Relaxed structures from a DFT study of an O vacancy holding one H in amorphous InGaZnO4

They can include metastable forms and reference structures, such as a clean host or a free molecule. Learned potentials proposed many of the starting structures, and made any amorphous part.

A periodic cell (24 Ga, 1 H, 24 In, 95 O and 24 Zn atoms, charge -1), relaxed in HSE06:
168
Lattice="12.8387 0 0 0 12.8387 0 0 0 12.8387" pbc="T T T"
O 2.61 5.971 0.022
In 12.674 12.588 0.119
O 6.687 3.72 0.376
O 9.894 6.651 0.442
Zn 3.107 10.529 0.434
In 6.621 12.229 0.374
Zn 11.37 2.813 0.622
O 7.139 10.041 0.561
In 8.483 8.196 0.797
In 1.628 2.369 0.86
Ga 5.256 2.725 0.902
In 0.36 8.284 0.878
O 2.573 8.532 0.907
Zn 9.41 11.319 0.87
O 5.461 0.949 1.142
O 5.023 6.072 1.124
O 1.538 11.651 1.264
O 4.777 11.164 1.407
O 12.61 1.521 1.546
Zn 8.387 3.602 1.502
O 11.251 11.867 1.49
Ga 3.423 5.199 1.554
O 9.632 9.55 1.84
O 8.079 12.385 1.871
Zn 10.889 6.044 2.029
Zn 11.565 9.968 2.003
O 1.96 4.005 2.093
O 10.52 4.047 2.085
O 12.753 6.649 2.315
Zn 4.225 12.774 2.262
O 2.632 1.187 2.41
O 4.623 3.582 2.48
In 6.126 9.852 2.461
O 7.376 8.098 2.588
Zn 6.005 6.713 2.705
Ga 2.981 8.102 2.722
O 7.647 5.157 2.804
Zn 11.667 0.387 2.893
O 7.571 2.345 2.891
Ga 1.694 12.412 2.927
O 2.836 6.272 3.025
Ga 8.326 0.723 3.224
O 4.708 8.465 3.158
O 1.675 9.047 3.532
O 10.158 1.395 3.639
In 0.811 5.229 3.561
O 10.002 6.832 3.55
Zn 9.273 8.644 3.551
In 3.017 2.811 3.657
Ga 10.652 3.212 3.709
In 6.316 3.81 3.702
O 11.499 9.454 3.874
Zn 12.825 8.116 3.969
O 3.177 11.902 3.983
O 0.301 12.702 4.027
Ga 8.765 5.712 4.17
O 12.371 3.613 4.26
O 5.362 5.697 4.31
O 6.03 10.562 4.397
O 9.392 4.027 4.808
O 2.307 4.347 4.823
O 8.264 12.612 4.79
Ga 3.569 5.75 4.943
Zn 2.319 10.222 4.886
O 4.311 1.941 4.987
O 0.103 6.578 5.099
Zn 4.989 8.938 5.116
O 8.837 9.526 5.189
Zn 4.192 0.015 5.421
O 3.3 7.449 5.503
In 10.727 10.15 5.623
Ga 7.107 11.401 5.616
Zn 9.785 0.719 5.711
O 6.688 3.734 5.754
O 8.171 6.301 5.809
O 10.962 12.122 5.961
O 0.787 10.441 6.066
In 0.135 12.4 6.138
In 12.614 3.197 6.266
Ga 8.431 3.36 6.251
O 3.655 9.944 6.349
In 6.149 6.02 6.387
O 5.92 12.759 6.356
O 10.768 2.386 6.532
O 6.038 8.079 6.471
O 4.262 5.021 6.634
Zn 7.902 8.641 6.616
O 0.752 1.458 6.662
In 4.78 3.032 6.674
Ga 12.787 6.484 6.868
O 8.438 1.604 6.96
O 2.896 12.699 7.006
O 11.446 9.019 7.188
O 7.363 10.526 7.242
O 0.654 4.754 7.264
Zn 9.321 6.058 7.388
In 3.077 8.078 7.402
Ga 6.868 0.852 7.626
Ga 3.256 11.089 7.735
O 11.237 6.036 7.829
O 0.957 7.771 7.801
Ga 0.249 9.762 7.755
Ga 2.085 1.243 7.896
O 3.087 2.743 7.895
O 8.752 4.218 7.866
O 6.043 2.425 8.177
O 8.748 7.726 8.233
O 12.607 11.566 8.237
Zn 5.97 9.756 8.301
In 10.004 2.342 8.471
In 2.321 4.556 8.476
O 6.269 5.883 8.574
O 2.022 10.02 8.632
O 3.103 6.371 8.753
Zn 10.382 8.731 8.754
O 4.593 8.473 8.873
O 4.556 11.141 9.014
O 7.122 0.033 9.226
O 11.927 3.172 9.169
In 6.992 3.942 9.339
Ga 11.786 5.005 9.26
Ga 4.803 6.667 9.376
O 10.283 0.541 9.476
O 1.4 0.813 9.537
Ga 11.352 11.926 9.475
O 10.004 10.597 9.577
O 0.566 5.792 9.799
Ga 0.899 7.627 9.77
O 12.523 9.034 9.812
Zn 5.361 12.629 10.025
O 8.695 2.728 10.108
O 7.13 9.399 10.1
In 8.106 11.32 10.143
In 8.031 7.412 10.188
Zn 3.668 9.727 10.244
O 2.161 3.646 10.437
Zn 0.982 10.438 10.439
O 4.06 1.102 10.635
O 5.303 3.965 10.629
In 0.219 2.219 10.703
O 10.066 7.957 10.666
O 10.783 5.173 10.794
O 7.77 5.377 10.83
Ga 2.516 0.166 10.915
O 2.201 8.258 10.881
Ga 3.849 2.951 10.977
O 12.257 11.442 11.137
O 4.717 6.657 11.178
Zn 10.962 9.785 11.226
O 2.557 11.224 11.31
In 9.519 1.252 11.412
Zn 9.211 4.199 11.403
O 6.117 11.443 11.386
O 11.553 1.283 11.849
In 1.091 5.224 11.784
Ga 10.901 6.736 11.762
Ga 6.25 9.467 11.829
O 4.439 9.227 12.021
O 8.615 12.352 11.982
O 1.442 0.994 12.139
O 12.691 6.937 12.128
O 7.137 7.675 12.13
In 6.071 5.458 12.2
Ga 3.416 7.59 12.207
H 9.925 10.054 12.42
O 0.191 3.533 12.451
O 9.474 2.883 12.805
O 3.636 3.035 12.835

A periodic cell (24 Ga, 24 In, 96 O and 24 Zn atoms), relaxed in r2SCAN:
168
Lattice="12.8387 0 0 0 12.8387 0 0 0 12.8387" pbc="T T T"
O 2.431 6.05 0.172
O 12.649 9.367 0.156
Zn 3.576 10.405 0.215
In 12.483 12.69 0.182
In 6.53 12.305 0.387
O 6.651 3.756 0.477
O 9.798 6.533 0.453
O 7.119 10.034 0.527
Zn 11.296 2.851 0.572
O 9.951 9.701 0.609
In 0.841 7.68 0.712
In 8.499 8.233 0.656
In 1.561 2.388 0.852
Ga 5.185 2.755 0.912
Zn 9.26 11.482 0.927
O 2.814 8.547 0.959
O 4.979 6.203 1.081
O 5.346 0.987 1.229
Zn 8.392 3.617 1.488
O 4.77 11.155 1.534
O 12.493 1.637 1.567
Ga 3.43 5.226 1.624
O 0.881 11.599 1.622
O 11.001 12.056 1.591
Zn 11.981 10.301 1.815
Zn 10.861 6.011 1.993
O 1.904 4.036 2.12
O 10.427 4.047 2.082
O 7.799 12.166 2.132
O 12.739 6.669 2.303
Zn 4.116 12.754 2.323
O 2.53 1.177 2.394
O 4.556 3.687 2.476
In 6.345 10.016 2.53
O 7.685 8.27 2.606
Zn 6.1 6.804 2.687
O 7.603 5.295 2.818
Ga 3.153 8.184 2.803
O 7.523 2.368 2.859
Zn 11.611 0.481 2.972
O 2.861 6.34 3.062
Ga 1.516 12.509 3.059
O 4.931 8.481 3.154
Ga 8.218 0.726 3.268
O 1.709 9.046 3.504
O 11.399 9.442 3.513
In 2.961 2.81 3.648
In 0.769 5.225 3.613
O 10.117 6.75 3.614
Zn 9.439 8.55 3.601
O 10.044 1.42 3.673
Ga 10.58 3.224 3.716
In 6.307 3.868 3.688
Zn 12.807 8.141 3.797
O 3.063 11.949 4.007
O 0.215 0.153 4.222
Ga 8.756 5.744 4.208
O 12.292 3.643 4.29
O 5.388 5.76 4.342
O 6.121 10.567 4.51
O 9.31 4.04 4.815
O 2.322 4.378 4.837
O 4.299 1.935 4.945
Ga 3.574 5.79 4.921
Zn 2.214 10.259 4.895
O 8.187 12.709 4.884
O 0.104 6.681 5.031
Zn 5.065 8.986 5.149
O 9.073 9.483 5.218
Zn 4.111 0.031 5.436
O 3.484 7.524 5.475
In 11.035 10.064 5.559
Zn 9.773 0.682 5.726
Ga 7.091 11.502 5.724
O 6.658 3.757 5.76
O 8.159 6.407 5.832
O 0.588 10.402 6.005
O 10.906 12.054 6.01
O 3.674 10.037 6.222
In 12.512 3.198 6.314
Ga 8.404 3.323 6.277
In 0.07 12.438 6.293
In 6.124 6.117 6.417
O 10.651 2.366 6.517
O 5.806 12.731 6.46
In 4.748 3.077 6.627
O 6.165 8.242 6.597
Zn 8.107 8.62 6.599
O 4.191 5.087 6.682
Ga 12.705 6.549 6.799
O 0.627 1.497 6.877
O 8.357 1.578 7.028
O 2.778 12.69 6.99
O 0.625 4.8 7.156
O 11.516 8.895 7.221
Zn 9.287 6.043 7.429
In 3.069 8.157 7.35
O 7.532 10.623 7.354
Ga 6.754 0.902 7.691
O 1 7.717 7.697
Ga 3.331 11.111 7.686
O 11.202 5.984 7.762
O 3.067 2.736 7.85
O 8.691 4.225 7.875
Ga 0.285 9.73 7.902
Ga 2.066 1.242 7.971
O 5.934 2.458 8.197
In 2.312 4.588 8.337
O 8.86 7.75 8.296
Zn 5.993 9.612 8.251
O 12.619 11.534 8.302
In 9.967 2.215 8.495
O 2.166 9.893 8.494
O 6.198 5.884 8.575
O 2.967 6.444 8.828
O 4.572 8.429 8.896
Zn 10.62 8.634 8.933
O 4.618 11.092 8.965
O 11.889 3.118 9.109
Ga 11.757 4.969 9.206
O 7.085 0.061 9.288
In 6.974 3.94 9.324
In 8.297 11.252 9.304
O 10.104 0.293 9.432
Ga 4.728 6.643 9.388
O 1.382 0.735 9.593
Ga 1.101 7.514 9.635
Ga 11.407 11.807 9.62
O 0.552 5.719 9.727
O 12.697 8.936 9.745
O 10.119 10.433 9.706
O 7.169 9.525 10.028
O 8.659 2.67 10.088
Zn 5.348 12.549 10.081
In 8.069 7.453 10.195
Zn 3.54 9.716 10.168
O 2.214 3.617 10.355
O 10.643 5.193 10.645
O 3.979 1.003 10.651
In 0.187 2.15 10.662
O 5.381 3.814 10.71
O 7.762 5.374 10.807
O 10.098 8.026 10.873
Ga 2.446 0.024 10.991
Ga 3.862 2.864 10.95
O 2.109 8.14 11.075
O 4.571 6.4 11.172
Zn 0.774 9.952 11.311
O 12.108 11.379 11.316
In 9.376 1.171 11.403
Zn 9.179 4.159 11.363
O 2.489 11.069 11.429
In 1.22 5.078 11.645
O 5.651 11.445 11.598
O 11.446 1.273 11.744
Ga 6.289 9.616 11.725
Ga 10.865 6.621 11.794
O 4.51 9.093 11.849
Zn 10.902 9.721 11.755
O 7.07 7.686 12.041
O 1.386 0.891 12.214
In 6.107 5.442 12.198
O 12.62 6.523 12.21
O 8.431 12.42 12.2
Ga 3.565 7.503 12.279
O 0.174 3.467 12.37
O 9.423 2.878 12.777
O 3.572 3.071 12.818

A periodic cell (24 Ga, 1 H, 24 In, 95 O and 24 Zn atoms, charge +1), relaxed in r2SCAN:
168
Lattice="12.8387 0 0 0 12.8387 0 0 0 12.8387" pbc="T T T"
Zn 3.875 10.703 0.001
O 2.443 6.028 0.141
In 12.492 12.611 0.09
O 9.855 6.415 0.403
In 6.579 12.386 0.438
O 6.656 3.76 0.487
O 12.125 9.185 0.475
Zn 11.284 2.856 0.615
O 7.257 10.166 0.575
In 0.84 7.658 0.731
In 8.731 8.355 0.72
H 11.296 8.773 0.798
In 1.545 2.363 0.852
Ga 5.169 2.783 0.91
O 2.73 8.516 0.949
Zn 9.21 11.352 0.895
O 4.958 6.223 1.083
O 5.336 1.021 1.26
O 12.456 1.541 1.495
Zn 8.393 3.607 1.509
O 10.975 11.897 1.468
Ga 3.408 5.229 1.621
O 4.829 11.206 1.582
O 0.901 11.583 1.592
Zn 10.83 5.963 2.005
O 1.873 4.016 2.119
O 10.422 3.997 2.118
O 7.874 12.23 2.127
Zn 12.227 10.479 2.166
O 12.715 6.637 2.296
O 2.502 1.171 2.418
Zn 4.139 12.78 2.389
O 4.527 3.704 2.473
In 6.327 9.993 2.545
O 7.59 8.229 2.582
Zn 6.094 6.82 2.67
O 7.618 5.264 2.832
Ga 3.102 8.2 2.783
Zn 11.531 0.432 2.862
O 7.524 2.381 2.904
O 2.814 6.343 3.05
Ga 1.523 12.499 3.063
O 4.864 8.509 3.154
Ga 8.226 0.744 3.304
Zn 9.382 8.529 3.527
O 1.651 9.079 3.478
In 0.739 5.207 3.626
O 10.109 6.739 3.618
O 11.411 9.434 3.554
O 10.056 1.386 3.683
In 2.944 2.823 3.661
In 6.279 3.88 3.685
Ga 10.576 3.19 3.763
Zn 12.794 8.096 3.817
O 3.048 11.95 4.041
O 0.087 12.774 4.133
Ga 8.758 5.721 4.224
O 12.298 3.602 4.299
O 5.361 5.775 4.317
O 6.09 10.573 4.523
O 9.326 4.024 4.868
O 2.288 4.386 4.854
Ga 3.544 5.809 4.898
Zn 2.233 10.228 4.91
O 8.199 12.679 4.897
O 4.29 1.951 4.957
O 0.081 6.665 5.061
Zn 5.02 8.987 5.135
O 9.043 9.425 5.175
O 3.413 7.545 5.441
Zn 4.12 0.045 5.466
In 10.974 10.028 5.552
Ga 7.081 11.494 5.734
Zn 9.77 0.64 5.751
O 6.625 3.792 5.769
O 8.15 6.397 5.84
O 0.601 10.383 6.002
O 10.859 11.982 6.119
In 12.523 3.178 6.33
Ga 8.348 3.315 6.284
O 3.627 9.995 6.312
In 0.027 12.41 6.255
In 6.104 6.096 6.395
O 10.703 2.258 6.527
Zn 8.054 8.567 6.536
O 5.814 12.723 6.476
In 4.72 3.108 6.645
O 6.118 8.222 6.567
O 0.715 1.456 6.71
O 4.155 5.123 6.661
Ga 12.592 6.705 6.823
O 8.339 1.579 7.027
O 2.865 12.686 7.047
O 11.583 8.741 7.112
O 0.469 4.845 7.237
O 7.56 10.595 7.344
In 3.127 8.098 7.364
Zn 9.231 6.016 7.464
Ga 6.737 0.902 7.713
O 1.047 7.75 7.73
O 3.014 2.78 7.825
Ga 0.316 9.687 7.808
Ga 3.34 11.1 7.766
Ga 2.069 1.246 7.923
O 8.709 4.189 7.884
O 11.144 6.13 7.881
O 5.921 2.467 8.203
Zn 6.047 9.592 8.245
In 2.235 4.61 8.332
O 8.768 7.741 8.29
O 12.654 11.486 8.281
In 9.955 2.194 8.483
O 6.195 5.822 8.545
O 2.12 9.968 8.638
Zn 10.565 8.499 8.766
O 2.986 6.424 8.861
O 4.634 8.374 8.881
O 11.914 3.073 9.042
O 4.684 11.038 8.992
Ga 11.812 4.938 9.134
O 7.096 0.04 9.295
In 6.984 3.935 9.343
In 8.365 11.256 9.266
O 10.05 0.212 9.383
Ga 4.76 6.577 9.405
O 1.384 0.759 9.552
O 10.197 10.353 9.59
Ga 11.416 11.801 9.563
O 0.591 5.698 9.729
Ga 1.15 7.482 9.677
O 12.679 8.883 9.758
O 8.667 2.647 10.097
O 7.212 9.571 10.068
Zn 5.386 12.516 10.118
Zn 3.76 9.624 10.195
In 8.102 7.489 10.256
O 2.198 3.599 10.362
O 4.05 1.065 10.609
In 0.179 2.156 10.646
Zn 1.123 10.204 10.607
O 5.38 3.887 10.718
O 10.756 5.05 10.654
O 7.796 5.395 10.822
O 10.189 7.925 10.79
Ga 2.504 0.142 10.94
Ga 3.879 2.912 10.945
O 2.203 8.233 11.02
O 4.652 6.483 11.201
O 12.301 11.262 11.201
Zn 11.299 9.502 11.283
O 2.65 11.191 11.336
In 9.378 1.14 11.401
Zn 9.199 4.141 11.374
O 11.465 1.124 11.611
In 1.213 5.043 11.659
O 5.6 11.463 11.707
Ga 10.909 6.506 11.755
Ga 6.418 9.613 11.802
O 4.616 9.097 11.94
O 12.694 6.636 12.098
O 7.208 7.77 12.138
O 1.393 0.89 12.192
In 6.152 5.48 12.237
O 8.454 12.357 12.164
Ga 3.593 7.532 12.33
O 0.132 3.448 12.385
O 9.443 2.829 12.782
O 3.558 3.065 12.811

A periodic cell (24 Ga, 1 H, 24 In, 95 O and 24 Zn atoms, charge +1), relaxed in HSE06:
168
Lattice="12.8387 0 0 0 12.8387 0 0 0 12.8387" pbc="T T T"
O 2.466 6 0.11
In 12.502 12.63 0.126
O 9.909 6.572 0.449
In 6.606 12.353 0.434
O 6.659 3.723 0.464
O 12.153 9.171 0.527
Zn 11.291 2.852 0.605
O 7.132 10.176 0.58
In 8.732 8.489 0.688
In 0.832 7.629 0.753
H 11.323 8.76 0.827
In 1.556 2.369 0.853
Ga 5.191 2.742 0.923
O 2.713 8.461 0.935
Zn 9.268 11.349 0.889
O 4.997 6.156 1.078
O 5.37 0.985 1.258
O 12.484 1.572 1.511
Zn 8.39 3.583 1.504
O 11.015 11.93 1.502
Ga 3.429 5.218 1.604
O 4.767 11.182 1.584
O 0.904 11.604 1.622
Zn 10.82 5.981 2.032
O 1.91 4.009 2.103
O 10.433 4.01 2.113
O 7.923 12.242 2.099
Zn 12.229 10.482 2.191
O 12.732 6.615 2.313
O 2.517 1.178 2.418
Zn 4.139 12.772 2.376
O 4.563 3.672 2.479
O 7.598 8.248 2.541
In 6.265 9.966 2.529
Zn 6.128 6.801 2.642
O 7.647 5.25 2.839
Ga 3.102 8.177 2.765
Zn 11.561 0.462 2.884
O 7.535 2.373 2.905
O 2.839 6.324 3.032
Ga 1.534 12.523 3.08
O 4.857 8.481 3.151
Ga 8.246 0.737 3.291
O 1.664 9.05 3.484
In 2.984 2.817 3.648
In 0.776 5.19 3.614
O 10.101 6.753 3.645
Zn 9.331 8.518 3.557
O 11.433 9.439 3.601
O 10.068 1.404 3.69
In 6.306 3.88 3.679
Ga 10.585 3.205 3.754
Zn 12.798 8.083 3.853
O 3.046 11.959 4.053
Ga 8.77 5.708 4.238
O 0.116 12.823 4.158
O 12.308 3.609 4.293
O 5.396 5.773 4.3
O 6.092 10.549 4.507
O 2.325 4.375 4.815
O 9.349 4.023 4.879
Ga 3.583 5.791 4.878
Zn 2.235 10.229 4.898
O 8.203 12.677 4.886
O 4.276 1.943 4.976
O 0.107 6.621 5.062
Zn 5.016 8.964 5.141
O 9.009 9.44 5.184
O 3.417 7.51 5.45
Zn 4.114 0.047 5.489
In 10.922 10.056 5.555
Zn 9.771 0.657 5.748
O 6.644 3.768 5.745
Ga 7.084 11.481 5.706
O 8.158 6.378 5.851
O 0.631 10.415 6.019
O 10.873 12.005 6.099
In 12.538 3.142 6.298
Ga 8.356 3.323 6.288
O 3.609 9.955 6.318
In 0.03 12.411 6.262
In 6.117 6.087 6.388
O 5.837 12.723 6.456
O 10.72 2.274 6.555
In 4.736 3.101 6.638
O 4.207 5.098 6.616
O 6.128 8.2 6.563
Zn 8.055 8.562 6.564
O 0.716 1.443 6.74
Ga 12.707 6.525 6.826
O 8.358 1.586 7.021
O 2.874 12.677 7.077
O 0.564 4.758 7.2
O 11.524 8.879 7.156
O 7.539 10.588 7.332
In 3.082 8.056 7.355
Zn 9.269 6.018 7.458
Ga 6.756 0.902 7.69
O 1.002 7.725 7.738
O 3.045 2.759 7.838
O 11.198 6.053 7.831
Ga 0.279 9.711 7.792
Ga 3.305 11.066 7.755
Ga 2.079 1.241 7.937
O 8.713 4.191 7.887
O 5.952 2.472 8.176
Zn 6.004 9.577 8.224
O 8.791 7.724 8.316
O 12.645 11.511 8.308
In 2.251 4.557 8.382
In 9.953 2.216 8.491
O 6.191 5.807 8.532
O 2.076 9.953 8.627
O 3.003 6.37 8.811
O 4.59 8.352 8.843
Zn 10.549 8.574 8.793
O 4.648 11.017 8.979
O 11.883 3.098 9.115
Ga 11.767 4.946 9.198
O 7.08 0.028 9.27
In 6.981 3.942 9.33
In 8.3 11.231 9.258
O 10.081 0.284 9.411
Ga 4.754 6.565 9.38
O 1.37 0.798 9.568
O 10.14 10.415 9.617
Ga 11.386 11.828 9.564
O 0.571 5.697 9.721
Ga 1.063 7.504 9.688
O 12.641 8.912 9.779
O 7.168 9.566 10.041
O 8.657 2.658 10.099
Zn 5.361 12.499 10.094
Zn 3.708 9.595 10.161
In 8.107 7.494 10.27
O 2.218 3.611 10.379
O 4.033 1.061 10.593
Zn 1.063 10.269 10.561
In 0.148 2.146 10.672
O 5.373 3.881 10.697
O 10.708 5.122 10.687
O 7.762 5.41 10.835
O 10.183 7.969 10.799
Ga 2.486 0.158 10.941
Ga 3.885 2.897 10.956
O 2.2 8.201 10.969
O 4.674 6.505 11.182
O 12.253 11.298 11.219
Zn 11.215 9.578 11.345
O 2.609 11.207 11.31
In 9.378 1.154 11.405
Zn 9.172 4.152 11.367
In 1.216 5.047 11.646
O 11.455 1.157 11.686
O 5.589 11.478 11.697
Ga 10.915 6.573 11.782
Ga 6.377 9.603 11.784
O 4.574 9.103 11.905
O 12.714 6.65 12.084
O 7.241 7.837 12.121
O 1.387 0.897 12.204
In 6.105 5.415 12.212
O 8.47 12.372 12.17
Ga 3.549 7.534 12.268
O 0.153 3.458 12.375
O 9.446 2.849 12.773
O 3.587 3.03 12.818
Zn 3.883 10.734 12.791

A periodic cell (24 Ga, 1 H, 24 In, 95 O and 24 Zn atoms, charge +1), relaxed in r2SCAN:
168
Lattice="12.8387 0 0 0 12.8387 0 0 0 12.8387" pbc="T T T"
O 2.462 6.039 0.152
Zn 3.62 10.442 0.152
In 12.521 12.679 0.159
O 9.876 6.598 0.408
O 12.745 9.401 0.383
In 6.484 12.348 0.398
O 6.634 3.682 0.454
In 8.714 8.461 0.518
O 7.217 10.155 0.494
Zn 11.29 2.838 0.579
In 0.907 7.627 0.755
In 1.558 2.379 0.875
Ga 5.153 2.732 0.937
O 2.845 8.545 0.949
Zn 9.204 11.553 0.925
O 5.005 6.199 1.046
O 5.309 0.978 1.313
Zn 8.382 3.602 1.467
O 4.779 11.146 1.527
O 11.051 11.789 1.487
O 12.455 1.555 1.563
Ga 3.446 5.246 1.624
O 1.016 11.725 1.664
Zn 10.866 5.995 1.957
O 1.905 4.047 2.132
O 10.448 4.03 2.08
O 7.802 12.197 2.142
Zn 12.605 10.356 2.194
O 12.758 6.615 2.304
O 7.751 8.291 2.45
Zn 4.107 12.709 2.389
O 2.527 1.244 2.454
O 4.555 3.723 2.47
In 6.375 10.006 2.476
Zn 6.167 6.816 2.609
O 7.644 5.27 2.78
Ga 3.171 8.219 2.799
Zn 11.553 0.36 2.907
O 7.521 2.394 2.87
O 2.861 6.372 3.036
O 4.964 8.485 3.111
Ga 1.527 12.643 3.163
Ga 8.197 0.755 3.274
O 1.673 9.107 3.435
O 11.52 9.444 3.51
O 10.053 1.369 3.619
In 0.765 5.194 3.641
O 10.157 6.725 3.596
Zn 9.391 8.48 3.578
In 2.984 2.878 3.678
Ga 10.609 3.169 3.695
In 6.305 3.898 3.685
Zn 12.813 8.046 3.814
O 3.066 12.005 4.049
O 0.092 0.008 4.236
Ga 8.808 5.681 4.171
O 12.324 3.575 4.277
O 5.415 5.806 4.285
O 6.139 10.574 4.448
O 9.359 3.99 4.826
O 2.342 4.44 4.882
Ga 3.609 5.855 4.89
Zn 2.205 10.265 4.901
O 8.181 12.73 4.879
O 4.309 2.008 4.98
O 0.092 6.636 5.067
Zn 5.062 9.018 5.099
O 9.143 9.448 5.168
O 3.427 7.599 5.385
Zn 4.101 0.109 5.468
In 11.097 10.035 5.512
Zn 9.779 0.63 5.715
Ga 7.049 11.54 5.678
O 6.665 3.792 5.756
O 8.188 6.398 5.757
O 0.601 10.422 6.045
O 10.857 11.977 6.114
O 3.684 10.061 6.199
In 12.507 3.174 6.311
Ga 8.391 3.308 6.275
In 6.183 6.141 6.38
In 0.007 12.429 6.384
O 5.797 12.757 6.439
O 10.691 2.249 6.522
O 6.144 8.252 6.539
Zn 8.071 8.67 6.517
In 4.725 3.176 6.652
O 4.271 5.207 6.655
O 0.68 1.48 6.817
Ga 12.548 6.771 6.818
O 8.351 1.574 7.028
O 2.834 12.726 7.03
O 11.647 8.696 7.062
O 0.398 4.818 7.281
In 3.106 8.142 7.313
O 7.505 10.618 7.258
Zn 9.247 6.026 7.389
Ga 6.731 0.923 7.678
O 1.07 7.687 7.709
Ga 3.35 11.119 7.677
O 3.016 2.822 7.835
O 8.69 4.221 7.86
O 11.125 6.156 7.89
Ga 0.344 9.697 7.932
Ga 2.088 1.272 7.973
O 5.92 2.485 8.185
O 8.754 7.751 8.185
Zn 5.966 9.625 8.216
In 2.146 4.597 8.402
O 12.588 11.457 8.374
In 9.984 2.102 8.487
O 2.201 9.892 8.483
O 6.298 5.977 8.623
Zn 10.569 8.499 8.672
O 2.976 6.391 8.838
O 4.566 8.399 8.859
O 4.629 11.073 8.96
O 11.87 3.067 9.103
Ga 11.799 4.937 9.118
O 7.083 0.046 9.247
In 8.317 11.242 9.159
In 6.995 3.924 9.325
Ga 4.722 6.614 9.368
O 10.057 0.155 9.466
O 10.07 10.256 9.485
O 1.38 0.735 9.576
Ga 1.149 7.488 9.643
O 12.723 8.891 9.715
Ga 11.334 11.607 9.69
O 0.576 5.694 9.753
O 7.136 9.565 9.938
In 7.835 7.384 10.022
O 8.688 2.647 10.059
Zn 5.363 12.531 10.065
Zn 3.534 9.694 10.158
O 2.159 3.566 10.393
O 3.977 0.99 10.627
O 10.744 5.128 10.647
O 10.037 7.82 10.616
In 0.193 2.149 10.666
O 5.338 3.831 10.662
O 7.764 5.34 10.833
H 10.055 8.769 10.845
Ga 3.844 2.842 10.946
Ga 2.444 0.007 10.966
O 2.143 8.153 11.077
O 4.652 6.449 11.166
Zn 9.231 4.148 11.321
Zn 0.705 9.874 11.312
In 9.387 1.163 11.393
O 2.441 11.055 11.421
O 11.986 11.242 11.436
O 5.625 11.462 11.611
O 11.46 1.23 11.722
In 1.199 5.059 11.68
Ga 6.345 9.645 11.687
Ga 10.915 6.574 11.752
O 4.557 9.108 11.834
O 7.204 7.828 11.983
O 1.398 0.888 12.21
In 6.093 5.362 12.188
O 12.671 6.618 12.157
Ga 3.619 7.518 12.28
O 8.401 12.487 12.254
O 0.156 3.454 12.421
Zn 10.95 9.975 12.747
O 9.433 2.878 12.762
O 3.562 3.043 12.815
